Relaxed structures from a DFT study of MeSH adsorbed on TiN(111), with a full layer of O in the places of the next N

They can include metastable forms and reference structures, such as a clean host or a free molecule. Learned potentials proposed many of the starting structures, and made any amorphous part.

A slab (CH4N36O24STi48), relaxed in r2SCAN+rVV10 with the first 48 atoms held:
114
Lattice="10.3475 0 0 -5.1737 8.9612 0 0 0 30" pbc="T T F"
O 1.725 0 5
O 6.898 0 5
O -0.862 1.494 5
O 4.311 1.494 5
O 1.725 2.987 5
O 6.898 2.987 5
O -0.862 4.481 5
O 4.311 4.481 5
O -3.449 5.974 5
O 1.725 5.974 5
O -0.862 7.468 5
O 4.311 7.468 5
Ti 3.449 0 5.95
Ti 8.623 0 5.95
Ti 0.862 1.494 5.95
Ti 6.036 1.494 5.95
Ti -1.725 2.987 5.95
Ti 3.449 2.987 5.95
Ti 0.862 4.481 5.95
Ti 6.036 4.481 5.95
Ti -1.725 5.974 5.95
Ti 3.449 5.974 5.95
Ti -4.311 7.468 5.95
Ti 0.862 7.468 5.95
N 0 0 7.17
N 5.174 0 7.17
N 2.587 1.494 7.17
N 7.761 1.494 7.17
N 0 2.987 7.17
N 5.174 2.987 7.17
N -2.587 4.481 7.17
N 2.587 4.481 7.17
N 0 5.974 7.17
N 5.174 5.974 7.17
N -2.587 7.468 7.17
N 2.587 7.468 7.17
Ti 1.725 0 8.389
Ti 6.898 0 8.389
Ti -0.862 1.494 8.389
Ti 4.311 1.494 8.389
Ti 1.725 2.987 8.389
Ti 6.898 2.987 8.389
Ti -0.862 4.481 8.389
Ti 4.311 4.481 8.389
Ti -3.449 5.974 8.389
Ti 1.725 5.974 8.389
Ti -0.862 7.468 8.389
Ti 4.311 7.468 8.389
N 3.45 0.002 9.609
N 8.623 0.006 9.616
N 0.861 1.497 9.616
N 6.041 1.496 9.615
N -1.723 2.989 9.607
N 3.445 2.988 9.594
N 0.859 4.48 9.616
N 6.04 4.481 9.615
N -1.723 5.971 9.616
N 3.45 5.977 9.608
N -4.309 7.465 9.595
N 0.866 7.473 9.594
Ti 2.595 1.511 10.824
Ti -0.032 2.991 10.847
Ti 5.149 2.99 10.802
Ti -2.567 4.454 10.846
Ti 2.597 4.467 10.817
Ti 0.015 6 10.805
Ti 5.185 5.991 10.823
Ti -2.604 7.469 10.819
Ti 2.57 7.475 10.82
Ti -5.159 8.942 10.807
Ti 0.014 8.95 10.818
Ti 7.78 1.528 10.854
N 4.303 1.503 12.048
N 1.739 2.989 12.046
N 4.303 4.474 12.049
N -3.454 5.988 12.046
N 1.723 5.989 12.048
N -0.849 7.473 12.049
N 1.72 8.952 12.049
N -0.873 1.516 12.09
N 6.92 2.989 12.081
N -0.872 4.463 12.086
N 4.324 7.466 12.051
N -3.45 8.951 12.052
Ti 0.878 1.476 13.228
Ti 6.014 1.501 13.218
Ti 0.878 4.512 13.224
Ti 6.017 4.484 13.216
Ti -1.705 5.998 13.224
Ti 3.466 8.948 13.227
Ti 3.45 0.01 13.28
Ti 3.46 5.983 13.281
Ti 3.452 3 13.361
Ti -4.303 7.475 13.362
Ti 0.868 7.481 13.367
Ti -1.717 2.988 13.831
O 2.602 1.5 14.228
O 5.169 2.987 14.228
O 2.598 4.479 14.228
O 0.003 5.979 14.23
O 5.175 5.984 14.23
O -2.593 7.472 14.229
O 2.576 7.458 14.231
O -0.004 8.95 14.232
O -5.171 8.957 14.228
O 7.718 1.438 14.265
O 0.081 2.995 14.261
O -2.621 4.539 14.26
S -1.625 2.911 16.509
H 6.62 4.089 16.498
H 6.453 2.339 16.748
H -1.141 4.154 16.691
C 7.02 3.226 17.024
H 6.982 3.37 18.102

A slab (CH4N36O24STi48), relaxed in r2SCAN+rVV10 with the first 48 atoms held:
114
Lattice="10.3475 0 0 -5.1737 8.9612 0 0 0 30" pbc="T T F"
O 1.725 0 5
O 6.898 0 5
O -0.862 1.494 5
O 4.311 1.494 5
O 1.725 2.987 5
O 6.898 2.987 5
O -0.862 4.481 5
O 4.311 4.481 5
O -3.449 5.974 5
O 1.725 5.974 5
O -0.862 7.468 5
O 4.311 7.468 5
Ti 3.449 0 5.95
Ti 8.623 0 5.95
Ti 0.862 1.494 5.95
Ti 6.036 1.494 5.95
Ti -1.725 2.987 5.95
Ti 3.449 2.987 5.95
Ti 0.862 4.481 5.95
Ti 6.036 4.481 5.95
Ti -1.725 5.974 5.95
Ti 3.449 5.974 5.95
Ti -4.311 7.468 5.95
Ti 0.862 7.468 5.95
N 0 0 7.17
N 5.174 0 7.17
N 2.587 1.494 7.17
N 7.761 1.494 7.17
N 0 2.987 7.17
N 5.174 2.987 7.17
N -2.587 4.481 7.17
N 2.587 4.481 7.17
N 0 5.974 7.17
N 5.174 5.974 7.17
N -2.587 7.468 7.17
N 2.587 7.468 7.17
Ti 1.725 0 8.389
Ti 6.898 0 8.389
Ti -0.862 1.494 8.389
Ti 4.311 1.494 8.389
Ti 1.725 2.987 8.389
Ti 6.898 2.987 8.389
Ti -0.862 4.481 8.389
Ti 4.311 4.481 8.389
Ti -3.449 5.974 8.389
Ti 1.725 5.974 8.389
Ti -0.862 7.468 8.389
Ti 4.311 7.468 8.389
N 3.446 -0.001 9.615
N 8.626 0 9.615
N 0.864 1.491 9.615
N 6.037 1.496 9.608
N -1.723 2.985 9.595
N 3.453 2.993 9.593
N 0.863 4.483 9.608
N 6.037 4.487 9.616
N -1.726 5.978 9.616
N 3.454 5.978 9.615
N -4.31 7.469 9.607
N 0.859 7.468 9.595
Ti 2.603 1.52 10.802
Ti 7.772 1.509 10.825
Ti -0.017 2.989 10.818
Ti 5.158 2.994 10.818
Ti -2.572 4.461 10.807
Ti 2.6 4.47 10.818
Ti 0.008 5.992 10.826
Ti -2.619 7.472 10.847
Ti 2.562 7.471 10.805
Ti -5.154 8.935 10.845
Ti 0.01 8.947 10.818
Ti 5.194 6.009 10.853
N -0.868 1.507 12.046
N 4.31 1.509 12.047
N 1.738 2.993 12.046
N 4.307 4.471 12.048
N 1.716 5.983 12.05
N -0.848 7.47 12.047
N 6.91 2.985 12.051
N -0.864 4.471 12.053
N -3.459 5.997 12.089
N 4.335 7.47 12.085
N -3.458 8.945 12.082
N 1.717 8.955 12.052
Ti 3.464 0.03 13.221
Ti 8.604 0.004 13.223
Ti 0.881 1.518 13.217
Ti 6.054 4.465 13.227
Ti -1.709 5.96 13.23
Ti 3.425 5.982 13.223
Ti 6.049 1.501 13.282
Ti 0.862 4.493 13.282
Ti -1.713 2.997 13.36
Ti 3.456 3 13.365
Ti 0.866 7.483 13.358
Ti -4.309 7.466 13.83
O 5.181 0 14.229
O 2.592 1.502 14.226
O 7.762 1.506 14.229
O -0.003 2.99 14.23
O 5.163 2.977 14.229
O -2.586 4.477 14.228
O 2.583 4.466 14.23
O 0.013 5.981 14.229
O 2.586 7.467 14.232
O -0.029 0.062 14.259
O 5.131 5.91 14.26
O -2.514 7.479 14.264
H 0.911 0.801 16.489
S 6.055 7.351 16.507
H 2.512 0.072 16.739
H 4.737 7.556 16.689
C 1.46 0.025 17.016
H 1.358 0.134 18.093

A slab (CH4N36O24STi48), relaxed in r2SCAN+rVV10 with the first 48 atoms held:
114
Lattice="10.3475 0 0 -5.1737 8.9612 0 0 0 30" pbc="T T F"
O 1.725 0 5
O 6.898 0 5
O -0.862 1.494 5
O 4.311 1.494 5
O 1.725 2.987 5
O 6.898 2.987 5
O -0.862 4.481 5
O 4.311 4.481 5
O -3.449 5.974 5
O 1.725 5.974 5
O -0.862 7.468 5
O 4.311 7.468 5
Ti 3.449 0 5.95
Ti 8.623 0 5.95
Ti 0.862 1.494 5.95
Ti 6.036 1.494 5.95
Ti -1.725 2.987 5.95
Ti 3.449 2.987 5.95
Ti 0.862 4.481 5.95
Ti 6.036 4.481 5.95
Ti -1.725 5.974 5.95
Ti 3.449 5.974 5.95
Ti -4.311 7.468 5.95
Ti 0.862 7.468 5.95
N 0 0 7.17
N 5.174 0 7.17
N 2.587 1.494 7.17
N 7.761 1.494 7.17
N 0 2.987 7.17
N 5.174 2.987 7.17
N -2.587 4.481 7.17
N 2.587 4.481 7.17
N 0 5.974 7.17
N 5.174 5.974 7.17
N -2.587 7.468 7.17
N 2.587 7.468 7.17
Ti 1.725 0 8.389
Ti 6.898 0 8.389
Ti -0.862 1.494 8.389
Ti 4.311 1.494 8.389
Ti 1.725 2.987 8.389
Ti 6.898 2.987 8.389
Ti -0.862 4.481 8.389
Ti 4.311 4.481 8.389
Ti -3.449 5.974 8.389
Ti 1.725 5.974 8.389
Ti -0.862 7.468 8.389
Ti 4.311 7.468 8.389
N 3.447 0.003 9.616
N 8.628 0.004 9.615
N 0.864 1.495 9.607
N 6.032 1.494 9.595
N -1.721 2.987 9.615
N 3.446 2.986 9.615
N 0.864 4.478 9.615
N 6.037 4.483 9.608
N -1.723 5.972 9.595
N 3.453 5.98 9.593
N -4.311 7.474 9.616
N 0.863 7.47 9.608
Ti 5.182 0.018 10.826
Ti 2.555 1.498 10.847
Ti 7.736 1.497 10.805
Ti 0.019 2.961 10.845
Ti 5.184 2.973 10.818
Ti -2.576 4.496 10.825
Ti 2.603 4.507 10.802
Ti -0.017 5.976 10.818
Ti 5.158 5.981 10.818
Ti -2.572 7.449 10.807
Ti 2.6 7.457 10.818
Ti 0.02 0.034 10.853
N 6.89 0.009 12.05
N 4.325 1.496 12.048
N -0.868 4.494 12.045
N 4.31 4.496 12.047
N 1.738 5.98 12.046
N 4.306 7.458 12.048
N 1.714 0.023 12.089
N -0.839 1.496 12.085
N 1.716 2.971 12.082
N 6.89 2.981 12.051
N -3.438 5.972 12.051
N -0.864 7.458 12.053
Ti 8.599 0.007 13.222
Ti 3.463 3.017 13.221
Ti 8.603 2.991 13.223
Ti 0.882 4.505 13.217
Ti -4.293 7.452 13.227
Ti -1.71 8.947 13.23
Ti 6.048 4.488 13.282
Ti 0.862 7.48 13.282
Ti 6.039 1.508 13.359
Ti -1.713 5.984 13.36
Ti 3.456 5.987 13.366
Ti 0.864 1.492 13.829
O 5.187 0.007 14.229
O 7.759 1.493 14.232
O 5.181 2.987 14.23
O -2.586 4.493 14.229
O 2.591 4.489 14.227
O -0.004 5.977 14.23
O 5.163 5.963 14.23
O -2.586 7.464 14.228
O 2.583 7.453 14.23
O 2.659 1.505 14.265
O -0.029 3.05 14.259
O 5.131 8.897 14.26
S 0.873 1.375 16.508
H 0.84 3.787 16.504
H -0.45 1.548 16.679
H 2.459 3.098 16.751
C 1.409 3.022 17.027
H 1.303 3.12 18.105

A slab (CH4N36O24STi48), relaxed in r2SCAN+rVV10 with the first 48 atoms held:
114
Lattice="10.3475 0 0 -5.1737 8.9612 0 0 0 30" pbc="T T F"
O 1.725 0 5
O 6.898 0 5
O -0.862 1.494 5
O 4.311 1.494 5
O 1.725 2.987 5
O 6.898 2.987 5
O -0.862 4.481 5
O 4.311 4.481 5
O -3.449 5.974 5
O 1.725 5.974 5
O -0.862 7.468 5
O 4.311 7.468 5
Ti 3.449 0 5.95
Ti 8.623 0 5.95
Ti 0.862 1.494 5.95
Ti 6.036 1.494 5.95
Ti -1.725 2.987 5.95
Ti 3.449 2.987 5.95
Ti 0.862 4.481 5.95
Ti 6.036 4.481 5.95
Ti -1.725 5.974 5.95
Ti 3.449 5.974 5.95
Ti -4.311 7.468 5.95
Ti 0.862 7.468 5.95
N 0 0 7.17
N 5.174 0 7.17
N 2.587 1.494 7.17
N 7.761 1.494 7.17
N 0 2.987 7.17
N 5.174 2.987 7.17
N -2.587 4.481 7.17
N 2.587 4.481 7.17
N 0 5.974 7.17
N 5.174 5.974 7.17
N -2.587 7.468 7.17
N 2.587 7.468 7.17
Ti 1.725 0 8.389
Ti 6.898 0 8.389
Ti -0.862 1.494 8.389
Ti 4.311 1.494 8.389
Ti 1.725 2.987 8.389
Ti 6.898 2.987 8.389
Ti -0.862 4.481 8.389
Ti 4.311 4.481 8.389
Ti -3.449 5.974 8.389
Ti 1.725 5.974 8.389
Ti -0.862 7.468 8.389
Ti 4.311 7.468 8.389
N 3.454 0.004 9.615
N 8.622 0.004 9.615
N 0.858 1.495 9.595
N 6.037 1.496 9.607
N 3.453 2.988 9.615
N 8.619 2.987 9.616
N 0.863 4.482 9.608
N 6.038 4.477 9.616
N -1.722 5.979 9.594
N 3.452 5.971 9.594
N -4.31 7.47 9.608
N 0.862 7.474 9.615
Ti 0.009 0.018 10.824
Ti 2.562 1.497 10.805
Ti 7.729 1.497 10.847
Ti 0.009 2.973 10.82
Ti 5.193 2.961 10.847
Ti -2.572 4.506 10.807
Ti 2.597 4.497 10.823
Ti -0.017 5.981 10.818
Ti 5.157 5.976 10.818
Ti 2.602 7.448 10.802
Ti -2.573 7.457 10.82
Ti 5.194 0.035 10.852
N -0.849 1.497 12.047
N 4.307 4.494 12.046
N -3.436 5.98 12.049
N 1.737 5.972 12.048
N -0.868 7.459 12.047
N 4.311 7.457 12.05
N 1.717 0.01 12.05
N 6.89 0.021 12.081
N 4.335 1.497 12.085
N 1.715 2.982 12.051
N 6.888 2.969 12.09
N -0.865 4.495 12.05
Ti 3.43 0.009 13.221
Ti -1.711 3.016 13.231
Ti 3.425 2.994 13.224
Ti 6.055 4.509 13.23
Ti 0.88 7.456 13.214
Ti 3.465 8.945 13.221
Ti 0.87 4.488 13.282
Ti -4.308 7.48 13.282
Ti 0.866 1.505 13.359
Ti -1.715 5.987 13.366
Ti 3.458 5.984 13.359
Ti 6.038 1.504 13.829
O 0.012 0.005 14.229
O 2.586 1.494 14.232
O 0.01 2.985 14.229
O -2.583 4.488 14.226
O 2.585 4.496 14.228
O -0.007 5.97 14.232
O 5.166 5.983 14.228
O -2.588 7.457 14.23
O 2.589 7.464 14.228
O 7.833 1.487 14.265
O 5.131 3.056 14.26
O -0.03 8.904 14.259
S 6.047 1.614 16.509
H 0.854 8.164 16.497
H 4.724 1.436 16.682
H 2.468 8.86 16.752
C 1.416 8.93 17.025
H 1.306 8.827 18.102

A slab (CH4N36O24STi48), relaxed in rev-vdW-DF2 with the first 48 atoms held:
114
Lattice="10.362 0 0 -5.181 8.9737 0 0 0 30.042" pbc="T T F"
O 1.727 0 5.007
O 6.908 0 5.007
O -0.863 1.496 5.007
O 4.317 1.496 5.007
O 1.727 2.991 5.007
O 6.908 2.991 5.007
O -0.863 4.487 5.007
O 4.317 4.487 5.007
O -3.454 5.982 5.007
O 1.727 5.982 5.007
O -0.863 7.479 5.007
O 4.317 7.479 5.007
Ti 3.454 0 5.958
Ti 8.635 0 5.958
Ti 0.863 1.496 5.958
Ti 6.045 1.496 5.958
Ti -1.727 2.991 5.958
Ti 3.454 2.991 5.958
Ti 0.863 4.487 5.958
Ti 6.045 4.487 5.958
Ti -1.727 5.982 5.958
Ti 3.454 5.982 5.958
Ti -4.317 7.479 5.958
Ti 0.863 7.479 5.958
N 0 0 7.18
N 5.181 0 7.18
N 2.591 1.496 7.18
N 7.772 1.496 7.18
N 0 2.991 7.18
N 5.181 2.991 7.18
N -2.591 4.487 7.18
N 2.591 4.487 7.18
N 0 5.982 7.18
N 5.181 5.982 7.18
N -2.591 7.479 7.18
N 2.591 7.479 7.18
Ti 1.727 0 8.401
Ti 6.908 0 8.401
Ti -0.863 1.496 8.401
Ti 4.317 1.496 8.401
Ti 1.727 2.991 8.401
Ti 6.908 2.991 8.401
Ti -0.863 4.487 8.401
Ti 4.317 4.487 8.401
Ti -3.454 5.982 8.401
Ti 1.727 5.982 8.401
Ti -0.863 7.479 8.401
Ti 4.317 7.479 8.401
N 3.459 0.004 9.627
N 8.634 0.004 9.627
N 0.861 1.497 9.609
N 6.046 1.498 9.621
N 3.458 2.992 9.628
N 8.632 2.991 9.628
N 0.864 4.489 9.62
N 6.046 4.484 9.628
N -1.725 5.987 9.609
N 3.457 5.98 9.609
N -4.316 7.48 9.62
N 0.864 7.484 9.627
Ti 0.008 0.016 10.838
Ti 2.57 1.499 10.821
Ti 0.008 2.98 10.835
Ti -2.577 4.509 10.822
Ti 2.599 4.502 10.837
Ti -0.013 5.988 10.833
Ti 5.167 5.985 10.833
Ti -2.578 7.47 10.835
Ti 2.604 7.462 10.818
Ti 5.199 0.031 10.863
Ti 7.744 1.499 10.859
Ti 5.198 2.969 10.859
N 1.719 0.009 12.065
N 6.897 0.026 12.1
N -0.85 1.498 12.062
N 4.346 1.498 12.103
N 1.718 2.986 12.065
N 6.895 2.97 12.106
N -0.865 4.5 12.064
N 4.313 4.5 12.06
N -3.442 5.988 12.063
N 1.739 5.98 12.062
N -0.869 7.47 12.061
N 4.318 7.468 12.063
Ti 3.433 0.009 13.242
Ti 3.428 2.997 13.243
Ti 6.064 4.516 13.25
Ti 0.882 7.464 13.234
Ti 3.471 8.956 13.24
Ti -1.713 3.021 13.251
Ti 0.87 4.493 13.301
Ti -4.314 7.489 13.3
Ti 0.866 1.505 13.369
Ti -1.718 5.995 13.375
Ti 3.462 5.99 13.369
Ti 6.045 1.503 13.823
O 0.011 0.005 14.257
O 2.591 1.496 14.258
O 7.844 1.489 14.286
O 0.009 2.989 14.256
O 5.139 3.062 14.283
O -2.588 4.493 14.252
O 2.588 4.502 14.255
O -0.007 5.978 14.258
O 5.173 5.991 14.255
O -2.592 7.468 14.258
O 2.592 7.475 14.253
O -0.031 8.913 14.283
S 6.053 1.635 16.523
H 0.797 8.184 16.555
H 4.715 1.486 16.694
H 2.433 8.855 16.836
C 1.369 8.954 17.085
H 1.232 8.872 18.169

A slab (CH4N36O24STi48), relaxed in vdW-DF2 with the first 48 atoms held:
114
Lattice="10.6041 0 0 -5.3021 9.1834 0 0 0 30.744" pbc="T T F"
O 1.768 0 5.124
O 7.069 0 5.124
O -0.883 1.531 5.124
O 4.418 1.531 5.124
O 1.768 3.061 5.124
O 7.069 3.061 5.124
O -0.883 4.592 5.124
O 4.418 4.592 5.124
O -3.535 6.122 5.124
O 1.768 6.122 5.124
O -0.883 7.653 5.124
O 4.418 7.653 5.124
Ti 3.534 0 6.098
Ti 8.837 0 6.098
Ti 0.883 1.531 6.098
Ti 6.186 1.531 6.098
Ti -1.768 3.061 6.098
Ti 3.534 3.061 6.098
Ti 0.883 4.592 6.098
Ti 6.186 4.592 6.098
Ti -1.768 6.122 6.098
Ti 3.534 6.122 6.098
Ti -4.418 7.653 6.098
Ti 0.883 7.653 6.098
N 0 0 7.348
N 5.302 0 7.348
N 2.651 1.531 7.348
N 7.953 1.531 7.348
N 0 3.061 7.348
N 5.302 3.061 7.348
N -2.651 4.592 7.348
N 2.651 4.592 7.348
N 0 6.122 7.348
N 5.302 6.122 7.348
N -2.651 7.653 7.348
N 2.651 7.653 7.348
Ti 1.768 0 8.597
Ti 7.069 0 8.597
Ti -0.883 1.531 8.597
Ti 4.418 1.531 8.597
Ti 1.768 3.061 8.597
Ti 7.069 3.061 8.597
Ti -0.883 4.592 8.597
Ti 4.418 4.592 8.597
Ti -3.535 6.122 8.597
Ti 1.768 6.122 8.597
Ti -0.883 7.653 8.597
Ti 4.418 7.653 8.597
N 0.872 1.533 9.826
N 6.186 1.533 9.838
N -1.761 6.133 9.826
N 3.543 6.112 9.825
N 3.538 0.003 9.852
N 8.836 0.004 9.851
N 3.539 3.062 9.852
N 8.834 3.059 9.854
N 0.885 4.592 9.857
N 6.185 4.588 9.854
N -4.418 7.654 9.857
N 0.883 7.657 9.851
Ti -0.004 0.034 11.099
Ti 2.597 1.533 11.061
Ti -0.007 3.032 11.094
Ti -2.622 4.643 11.063
Ti 2.682 4.606 11.101
Ti -0.024 6.146 11.091
Ti 5.279 6.101 11.095
Ti -2.618 7.644 11.092
Ti 2.679 7.607 11.057
Ti 5.338 0.064 11.152
Ti 7.886 1.534 11.152
Ti 5.338 3.006 11.154
N 1.759 0.012 12.349
N 4.363 1.534 12.307
N 7.098 3.111 12.311
N -3.52 6.125 12.35
N 1.782 6.121 12.348
N -0.887 7.648 12.348
N 1.798 9.138 12.302
N -0.875 1.533 12.352
N 1.759 3.052 12.355
N -0.888 4.607 12.35
N 4.416 4.6 12.355
N 4.415 7.641 12.352
Ti 3.557 0.038 13.512
Ti 8.802 0.008 13.514
Ti 3.562 3.037 13.524
Ti 8.8 3.063 13.521
Ti 6.204 4.56 13.524
Ti 0.906 7.689 13.502
Ti 0.894 4.599 13.613
Ti -4.414 7.665 13.613
Ti 0.896 1.544 13.789
Ti -1.767 6.119 13.791
Ti 3.542 6.138 13.783
O 0.018 0.011 14.569
O 2.644 1.529 14.59
O 0.017 3.056 14.57
O -2.643 4.603 14.587
O 2.649 4.618 14.57
O -0.015 6.118 14.576
O 5.288 6.137 14.571
O -2.649 7.634 14.571
O 2.654 7.648 14.592
O 7.97 1.527 14.722
O 5.293 3.079 14.737
O -0.007 9.173 14.7
Ti 6.187 1.53 15.155
H 0.661 7.929 17.04
H 2.377 8.369 17.202
S 6.289 1.092 17.696
C 1.39 8.45 17.653
H 4.956 0.979 17.9
H 1.4 8.086 18.677

A slab (CH4N36O24STi48), relaxed in RPBE with the first 48 atoms held:
114
Lattice="10.4686 0 0 -5.2343 9.066 0 0 0 30.351" pbc="T T F"
O 1.745 0 5.059
O 6.979 0 5.059
O -0.872 1.512 5.059
O 4.361 1.512 5.059
O 1.745 3.022 5.059
O 6.979 3.022 5.059
O -0.872 4.533 5.059
O 4.361 4.533 5.059
O -3.489 6.044 5.059
O 1.745 6.044 5.059
O -0.872 7.555 5.059
O 4.361 7.555 5.059
Ti 3.489 0 6.02
Ti 8.724 0 6.02
Ti 0.872 1.512 6.02
Ti 6.107 1.512 6.02
Ti -1.745 3.022 6.02
Ti 3.489 3.022 6.02
Ti 0.872 4.533 6.02
Ti 6.107 4.533 6.02
Ti -1.745 6.044 6.02
Ti 3.489 6.044 6.02
Ti -4.361 7.555 6.02
Ti 0.872 7.555 6.02
N 0 0 7.254
N 5.234 0 7.254
N 2.617 1.512 7.254
N 7.852 1.512 7.254
N 0 3.022 7.254
N 5.234 3.022 7.254
N -2.617 4.533 7.254
N 2.617 4.533 7.254
N 0 6.044 7.254
N 5.234 6.044 7.254
N -2.617 7.555 7.254
N 2.617 7.555 7.254
Ti 1.745 0 8.487
Ti 6.979 0 8.487
Ti -0.872 1.512 8.487
Ti 4.361 1.512 8.487
Ti 1.745 3.022 8.487
Ti 6.979 3.022 8.487
Ti -0.872 4.533 8.487
Ti 4.361 4.533 8.487
Ti -3.489 6.044 8.487
Ti 1.745 6.044 8.487
Ti -0.872 7.555 8.487
Ti 4.361 7.555 8.487
N 3.495 0.003 9.727
N 8.723 0.006 9.726
N 0.861 1.513 9.705
N 6.107 1.513 9.719
N 3.495 3.024 9.727
N 8.72 3.019 9.728
N 0.874 4.535 9.73
N 6.106 4.529 9.729
N 3.497 6.034 9.704
N -1.738 6.055 9.704
N -4.361 7.557 9.73
N 0.872 7.561 9.726
Ti 2.575 1.513 10.917
Ti -2.594 4.573 10.918
Ti 2.639 7.52 10.916
Ti -0.003 0.027 10.959
Ti 5.263 0.05 11.008
Ti 7.8 1.515 11.004
Ti -0.005 3 10.951
Ti 5.263 2.98 11.005
Ti 2.642 4.544 10.959
Ti 5.218 6.029 10.951
Ti -0.017 6.065 10.951
Ti -2.59 7.551 10.952
N 1.739 0.01 12.195
N -0.863 1.514 12.198
N 4.323 1.515 12.166
N 1.738 3.017 12.199
N 7 3.059 12.169
N -0.875 4.546 12.194
N 4.36 4.542 12.199
N -3.477 6.048 12.194
N 1.756 6.043 12.194
N 4.361 7.546 12.198
N -0.875 7.551 12.197
N 1.768 9.035 12.164
Ti 3.498 0.042 13.342
Ti 3.502 2.995 13.349
Ti 8.694 3.041 13.348
Ti 6.138 4.516 13.349
Ti 0.905 7.582 13.337
Ti 3.46 9.062 13.346
Ti 0.887 4.543 13.459
Ti -4.359 7.572 13.46
Ti 0.878 1.528 13.559
Ti -1.738 6.054 13.564
Ti 3.503 6.056 13.556
O 0.021 0.006 14.403
O 2.609 1.51 14.419
O 0.019 3.022 14.403
O -2.609 4.547 14.413
O 2.611 4.556 14.403
O -0.013 6.031 14.408
O 5.225 6.061 14.404
O -2.623 7.535 14.406
O 2.621 7.548 14.419
O 7.889 1.51 14.567
O 5.216 3.055 14.569
O -0.014 9.04 14.553
Ti 6.109 1.514 14.919
H 0.795 8.021 17.168
S 6.095 1.38 17.506
H 4.754 1.213 17.624
H 2.427 8.645 17.56
C 1.362 8.701 17.81
H 1.211 8.477 18.871

A slab (N36O24Ti48), relaxed in vdW-DF2 with the first 48 atoms held:
108
Lattice="10.6041 0 0 -5.3021 9.1834 0 0 0 30.744" pbc="T T F"
O 1.768 0 5.124
O 7.069 0 5.124
O -0.883 1.531 5.124
O 4.418 1.531 5.124
O 1.768 3.061 5.124
O 7.069 3.061 5.124
O -0.883 4.592 5.124
O 4.418 4.592 5.124
O -3.535 6.122 5.124
O 1.768 6.122 5.124
O -0.883 7.653 5.124
O 4.418 7.653 5.124
Ti 3.534 0 6.098
Ti 8.837 0 6.098
Ti 0.883 1.531 6.098
Ti 6.186 1.531 6.098
Ti -1.768 3.061 6.098
Ti 3.534 3.061 6.098
Ti 0.883 4.592 6.098
Ti 6.186 4.592 6.098
Ti -1.768 6.122 6.098
Ti 3.534 6.122 6.098
Ti -4.418 7.653 6.098
Ti 0.883 7.653 6.098
N 0 0 7.348
N 5.302 0 7.348
N 2.651 1.531 7.348
N 7.953 1.531 7.348
N 0 3.061 7.348
N 5.302 3.061 7.348
N -2.651 4.592 7.348
N 2.651 4.592 7.348
N 0 6.122 7.348
N 5.302 6.122 7.348
N -2.651 7.653 7.348
N 2.651 7.653 7.348
Ti 1.768 0 8.597
Ti 7.069 0 8.597
Ti -0.883 1.531 8.597
Ti 4.418 1.531 8.597
Ti 1.768 3.061 8.597
Ti 7.069 3.061 8.597
Ti -0.883 4.592 8.597
Ti 4.418 4.592 8.597
Ti -3.535 6.122 8.597
Ti 1.768 6.122 8.597
Ti -0.883 7.653 8.597
Ti 4.418 7.653 8.597
N 0.872 1.532 9.827
N 6.186 1.532 9.836
N -1.76 6.135 9.827
N 3.542 6.113 9.827
N 3.539 0.003 9.851
N 8.835 0.004 9.85
N 3.539 3.061 9.85
N 8.833 3.059 9.851
N 0.885 4.593 9.858
N 6.185 4.588 9.851
N -4.418 7.654 9.858
N 0.884 7.658 9.851
Ti -0.007 0.034 11.097
Ti 2.595 1.531 11.058
Ti 7.886 1.534 11.149
Ti -0.01 3.032 11.091
Ti 5.338 3.005 11.15
Ti -2.62 4.645 11.058
Ti 2.684 4.603 11.097
Ti -0.022 6.148 11.091
Ti 5.282 6.099 11.09
Ti -2.618 7.647 11.091
Ti 2.679 7.605 11.058
Ti 5.338 0.064 11.153
N 1.761 0.012 12.349
N -0.877 1.532 12.35
N 4.365 1.533 12.306
N 7.098 3.11 12.306
N -0.889 4.606 12.347
N 4.417 4.598 12.35
N -3.52 6.125 12.347
N 1.781 6.123 12.349
N 1.796 9.139 12.306
N 1.759 3.051 12.352
N 4.414 7.641 12.352
N -0.885 7.651 12.35
Ti 3.572 0.038 13.527
Ti 8.793 0.023 13.527
Ti 3.577 3.035 13.527
Ti 8.793 3.052 13.526
Ti 6.199 4.549 13.526
Ti 0.898 7.704 13.527
Ti 0.895 4.601 13.617
Ti -4.416 7.668 13.618
Ti 0.902 1.545 13.793
Ti -1.771 6.116 13.796
Ti 3.538 6.145 13.793
O 0.021 0.009 14.556
O 2.643 1.531 14.579
O 0.018 3.058 14.558
O -2.645 4.603 14.577
O 2.649 4.614 14.556
O -0.015 6.109 14.559
O 5.291 6.137 14.558
O -2.655 7.633 14.559
O 2.656 7.646 14.579
O 7.991 1.533 14.732
O 5.286 3.095 14.732
O -0.015 9.157 14.73
Ti 6.188 1.534 15.145
